Relaxed structures from a DFT study of Al substituting for Ni at the asymmetric 52.2° grain boundary (3 -4 0)/(2 -11 10) (Σ75) in CsCl-type NiAl

They can include metastable forms and reference structures, such as a clean host or a free molecule. Learned potentials proposed many of the starting structures, and made any amorphous part.

A form of the boundary (Al159Ni151), relaxed in r2SCAN:
310
Lattice="8.5913 0 -0.003 -2.8638 14.3188 0.0128 2.0462 -1.2639 30.5145" pbc="T T T"
Al 0 0 0
Al 5.726 0.002 -0.005
Al 0.002 14.317 0.014
Ni -1.434 12.312 0.299
Ni 1.423 12.317 0.254
Ni 4.292 12.317 0.313
Al 0.009 10.315 0.717
Al 2.856 10.321 0.703
Al 5.718 10.324 0.711
Al 5.744 6.294 1.034
Ni -1.433 8.318 0.989
Ni 1.436 8.329 1.017
Ni 4.301 8.336 0.978
Al 0.016 6.293 1.077
Al 2.861 6.297 1.051
Ni 1.436 4.282 1.279
Ni 4.305 4.3 1.28
Ni 7.169 4.278 1.266
Al -0.003 2.28 1.68
Al 2.855 2.282 1.701
Al 5.726 2.285 1.706
Ni 1.421 0.279 2.01
Ni 4.287 0.276 2.023
Ni 7.126 0.287 2.026
Al -0.008 12.581 2.271
Al 2.83 12.595 2.258
Al 5.702 12.593 2.306
Ni -1.428 10.597 2.735
Ni 1.472 10.568 2.789
Ni 4.248 10.622 2.77
Ni 4.335 6.59 3.007
Al 0.004 8.589 3.023
Al 2.892 8.618 3.003
Al 5.738 8.628 2.993
Ni 1.465 6.601 3.114
Ni 7.168 6.566 3.059
Al 0.037 4.557 3.27
Al 2.917 4.556 3.255
Al 5.727 4.554 3.251
Ni 1.381 2.542 3.722
Ni 7.178 2.556 3.719
Ni 4.289 2.584 3.753
Al 2.858 0.6 4.004
Al 5.679 0.596 4.045
Al 8.513 0.562 3.985
Ni 1.41 12.844 4.188
Ni -1.442 12.88 4.222
Ni 4.164 12.821 4.256
Al 5.697 10.795 4.736
Al 0.039 10.894 4.738
Al 3.025 6.874 5.027
Al 5.752 6.903 5.022
Al 2.866 10.738 5.039
Ni 1.593 4.824 5.12
Ni 7.147 4.768 5.099
Al -0.012 6.722 5.144
Ni 1.412 8.751 5.121
Ni -1.327 8.915 5.132
Ni 4.358 4.857 5.241
Al 2.805 2.812 5.719
Al 5.725 2.938 5.713
Ni 1.268 0.894 5.925
Al -0.074 2.932 5.971
Ni 7.026 0.852 6.114
Al 5.64 13.19 6.083
Al -0.097 13.34 6.12
Ni 4.274 1.064 6.155
Al 2.639 13.213 6.155
Ni -1.437 11.144 6.646
Ni 0.302 5.124 7.074
Al 6.582 5.65 7.146
Ni 4.334 6.667 7.082
Al 2.8 4.844 7.248
Al 5.822 8.65 7.171
Al 1.782 7.217 7.251
Ni -0.53 7.693 7.331
Ni 3.272 9.177 7.257
Al 0.786 9.777 7.327
Al 4.861 11.084 7.706
Ni 2.483 11.603 7.924
Ni 4.419 -0.222 8.214
Al 2.178 0.769 8.192
Ni -2.127 13.079 8.209
Al 4.029 13.673 8.25
Ni 8.373 1.337 8.252
Al 5.868 1.909 8.279
Al 0.116 12.148 8.257
Ni 3.518 2.785 8.416
Al 1.048 3.405 8.62
Ni 7.242 3.978 8.773
Al 4.839 4.795 8.892
Al 0.027 6.104 9.138
Ni 6.138 6.893 9.144
Al 3.742 7.428 9.226
Ni 1.383 8.19 9.378
Al -0.963 8.802 9.431
Ni 5.245 9.408 9.539
Al 2.947 10.05 9.644
Ni 0.622 10.628 9.888
Al 6.761 11.36 9.868
Ni 4.424 12.027 9.98
Al 2.032 12.698 10.103
Al 8.706 -0.203 10.245
Ni -0.383 13.441 10.181
Ni 6.298 0.418 10.305
Al 3.939 1.105 10.31
Ni 1.557 1.81 10.39
Al 7.742 2.387 10.508
Ni 5.372 3.088 10.53
Al 2.953 3.823 10.657
Ni 0.516 4.419 10.889
Al 6.732 5.126 10.925
Ni 4.37 5.836 11.081
Al 1.957 6.437 11.109
Ni -0.44 7.115 11.264
Al 5.789 7.818 11.375
Ni 3.402 8.439 11.444
Al 1.026 9.073 11.639
Ni 7.271 9.791 11.675
Al 4.858 10.436 11.77
Ni 2.47 11.078 11.873
Al 0.084 11.797 11.97
Ni 6.289 12.463 12.034
Al 3.889 13.118 12.134
Ni 4.34 -0.502 12.202
Al 1.977 0.178 12.307
Ni 8.164 0.818 12.388
Al 5.787 1.492 12.458
Ni 3.411 2.179 12.498
Al 1.034 2.805 12.647
Ni 7.24 3.478 12.715
Al 4.85 4.145 12.811
Ni 2.462 4.817 12.915
Al 0.061 5.49 13.061
Ni 6.251 6.158 13.142
Al 3.88 6.835 13.271
Ni 1.511 7.468 13.372
Al 7.7 8.157 13.475
Ni 5.315 8.841 13.581
Al 2.929 9.484 13.679
Ni 0.541 10.171 13.784
Al 6.746 10.838 13.85
Ni 4.349 11.492 13.942
Al 1.972 12.175 14.038
Ni -0.418 12.854 14.129
Al 5.784 13.506 14.209
Ni 6.255 -0.146 14.301
Al 3.88 0.549 14.383
Ni 1.481 1.192 14.49
Al 7.699 1.859 14.563
Ni 5.339 2.544 14.651
Al 2.938 3.195 14.732
Ni 0.551 3.854 14.852
Al 6.754 4.542 14.94
Ni 4.368 5.2 15.034
Al 1.975 5.861 15.153
Ni 8.177 6.54 15.255
Al 5.798 7.194 15.372
Ni 3.406 7.855 15.49
Al 1.02 8.513 15.585
Ni 7.223 9.201 15.672
Al 4.835 9.86 15.792
Ni 2.434 10.511 15.873
Al 0.075 11.195 15.961
Ni 6.293 11.863 16.034
Al 3.893 12.506 16.142
Ni 1.519 13.201 16.223
Al 1.99 -0.451 16.315
Ni 8.192 0.201 16.395
Al 5.801 0.88 16.486
Ni 3.424 1.563 16.582
Al 1.027 2.217 16.674
Ni 7.233 2.884 16.74
Al 4.845 3.571 16.845
Ni 2.459 4.214 16.943
Al 0.074 4.897 17.049
Ni 6.263 5.587 17.153
Al 3.894 6.22 17.253
Ni 1.523 6.897 17.382
Al 7.713 7.564 17.464
Ni 5.312 8.238 17.609
Al 2.924 8.91 17.713
Ni 0.534 9.577 17.81
Al 6.739 10.25 17.877
Ni 4.362 10.876 18.027
Al 1.986 11.562 18.066
Ni -0.391 12.237 18.136
Al 5.797 12.877 18.218
Ni 3.434 13.557 18.322
Al 3.885 -0.063 18.39
Ni 1.485 0.592 18.491
Al 7.69 1.258 18.554
Ni 5.303 1.977 18.652
Al 2.916 2.619 18.755
Ni 0.503 3.264 18.849
Al 6.748 3.982 18.885
Ni 4.371 4.616 19.081
Al 1.984 5.237 19.15
Ni 8.214 5.94 19.26
Al 5.817 6.618 19.415
Ni 3.404 7.219 19.443
Al 1.042 7.929 19.599
Ni 7.257 8.636 19.635
Al 4.821 9.232 19.867
Ni 2.401 9.967 19.995
Al 0.032 10.668 20.016
Ni 6.217 11.245 20.134
Al 3.835 11.95 20.214
Ni 1.476 12.637 20.219
Ni 8.157 -0.386 20.344
Al -0.933 13.258 20.279
Al 5.741 0.357 20.421
Ni 3.349 1.028 20.544
Ni 7.151 2.427 20.637
Al 1.013 1.695 20.657
Al 4.827 3.005 20.88
Ni 2.529 3.647 20.985
Al 8.737 4.253 21.094
Ni 6.391 4.865 21.147
Al 4.032 5.626 21.298
Ni 1.636 6.162 21.381
Al 7.747 6.951 21.386
Al 2.934 8.259 21.632
Ni 0.532 9.077 21.751
Al 6.726 9.65 21.904
Ni 4.255 10.269 22.109
Al 1.906 11.146 22.245
Al 3.745 -0.618 22.275
Ni 9.901 -0.024 22.315
Al 7.657 0.907 22.268
Ni -0.599 11.718 22.272
Al 5.596 12.286 22.332
Ni 3.355 13.277 22.31
Ni 5.291 1.452 22.6
Al 2.912 1.971 22.818
Al 6.988 3.278 23.198
Ni 8.304 5.362 23.193
Ni 4.501 3.878 23.267
Al 5.992 5.837 23.273
Al 4.974 8.211 23.276
Al 1.951 4.405 23.354
Ni 3.439 6.387 23.442
Al 1.191 7.405 23.378
Ni 7.471 7.931 23.45
Ni 9.211 1.911 23.879
Al 7.871 -0.285 24.404
Al 5.134 -0.158 24.37
Al 2.134 -0.135 24.442
Ni 3.5 11.99 24.369
Ni 0.748 12.202 24.41
Al 7.848 10.123 24.553
Ni 6.505 12.16 24.599
Al 2.049 10.117 24.811
Al 4.969 10.243 24.805
Ni 3.415 8.197 25.284
Ni 9.101 4.14 25.392
Ni 6.361 4.304 25.404
Al 7.786 6.333 25.38
Ni 6.181 8.231 25.404
Ni 0.626 8.287 25.425
Al 4.908 2.317 25.486
Al 2.022 6.151 25.502
Al 4.749 6.18 25.497
Al 7.735 2.161 25.786
Al 2.077 2.26 25.788
Ni 3.61 0.234 26.268
Ni 6.363 0.211 26.336
Ni 9.215 0.175 26.302
Al -0.739 12.493 26.54
Al 2.095 12.459 26.479
Al 4.916 12.455 26.52
Ni 0.596 10.499 26.806
Ni 3.485 10.471 26.772
Ni 6.393 10.513 26.802
Al 2.046 8.501 27.273
Al 4.857 8.499 27.27
Al 7.737 8.498 27.254
Ni 6.309 6.454 27.41
Al 2.036 4.427 27.531
Al 4.882 4.437 27.522
Al 7.77 4.466 27.502
Ni 0.606 6.489 27.465
Ni 3.439 6.465 27.517
Ni 6.302 2.487 27.735
Ni 3.526 2.433 27.754
Ni 9.202 2.458 27.79
Al 2.072 0.462 28.218
Al 4.943 0.46 28.266
Al 7.781 0.474 28.254
Ni 0.648 12.768 28.498
Ni 3.487 12.779 28.501
Ni 6.353 12.776 28.514
Al 2.047 10.77 28.819
Al 4.919 10.772 28.823
Al 7.777 10.775 28.844
Ni 3.469 8.755 29.244
Ni 6.338 8.773 29.246
Ni 0.605 8.776 29.258
Al 7.758 6.761 29.447
Ni 3.473 4.719 29.547
Ni 6.338 4.726 29.507
Ni 9.207 4.737 29.536
Al 2.03 6.761 29.49
Al 4.913 6.758 29.473
Al 2.056 2.731 29.813
Al 4.918 2.734 29.821
Al 7.764 2.74 29.807
Ni 3.482 0.737 30.212
Ni 9.208 0.743 30.225
Ni 6.351 0.738 30.271
